Relaxed crystal structures

CmTeCl (P4/nmm), relaxed in r2SCAN+rVV10:
{"group": "P4/nmm", "origin": 2, "cell": {"a": 4.412, "c": 8.107}, "sites": [["Cm", "2c", 0.25, 0.25, 0.2404], ["Te", "2c", 0.25, 0.25, 0.6361], ["Cl", "2a", 0.75, 0.25, 0]]}

RhTeCl (P3m1), relaxed in r2SCAN+rVV10:
{"group": "P3m1", "cell": {"a": 3.673, "c": 5.987}, "sites": [["Rh", "1a", 0, 0, 0], ["Te", "1b", "1/3", "2/3", 0.2367], ["Cl", "1c", "2/3", "1/3", 0.7565]]}

RhTeCl (P2/m), relaxed in r2SCAN+rVV10:
{"group": "P2/m", "cell": {"a": 6.494, "b": 3.519, "c": 6.216, "beta": 86.62}, "sites": [["Rh", "1a", 0, 0, 0], ["Rh", "1e", 0.5, 0.5, 0], ["Te", "2m", 0.3072, 0, 0.2691], ["Cl", "2n", 0.8045, 0.5, 0.1895]]}

CoTeCl (P3m1), relaxed in r2SCAN+rVV10:
{"group": "P3m1", "cell": {"a": 3.511, "c": 6.088}, "sites": [["Co", "1a", 0, 0, 0], ["Te", "1b", "1/3", "2/3", 0.2345], ["Cl", "1c", "2/3", "1/3", 0.7858]]}

NbTeCl (P31m), relaxed in r2SCAN+rVV10:
{"group": "P31m", "cell": {"a": 6.261, "c": 6.703}, "sites": [["Nb", "3c", 0.27, 0, 0], ["Te", "1a", 0, 0, 0.3104], ["Te", "2b", "1/3", "2/3", 0.2463], ["Cl", "3c", 0.6543, 0, 0.7655]]}

RhTeCl (P63mc), relaxed in r2SCAN+rVV10:
{"group": "P6_3mc", "cell": {"a": 3.67, "c": 11.938}, "sites": [["Rh", "2b", "1/3", "2/3", 0], ["Te", "2b", "1/3", "2/3", 0.6187], ["Cl", "2a", 0, 0, 0.8774]]}

IrTeCl (P63mc), relaxed in r2SCAN+rVV10:
{"group": "P6_3mc", "cell": {"a": 3.732, "c": 11.841}, "sites": [["Ir", "2b", "1/3", "2/3", 0], ["Te", "2b", "1/3", "2/3", 0.6156], ["Cl", "2a", 0, 0, 0.8778]]}

IrTeCl (P2/m), relaxed in r2SCAN+rVV10:
{"group": "P2/m", "cell": {"a": 6.42, "b": 3.745, "c": 5.886, "beta": 83.91}, "sites": [["Ir", "1a", 0, 0, 0], ["Ir", "1e", 0.5, 0.5, 0], ["Te", "2m", 0.313, 0, 0.2752], ["Cl", "2n", 0.8098, 0.5, 0.1773]]}

RhTeCl (R3m), relaxed in r2SCAN+rVV10:
{"group": "R3m", "cell": {"a": 3.663, "c": 18.19}, "sites": [["Rh", "3a", 0, 0, 0], ["Te", "3a", 0, 0, 0.7448], ["Cl", "3a", 0, 0, 0.2528]]}

RhTeCl (P-3m1), relaxed in r2SCAN+rVV10:
{"group": "P-3m1", "cell": {"a": 3.695, "c": 11.831}, "sites": [["Rh", "2c", 0, 0, 0.2408], ["Te", "2d", "1/3", "2/3", 0.3587], ["Cl", "2d", "1/3", "2/3", 0.8787]]}
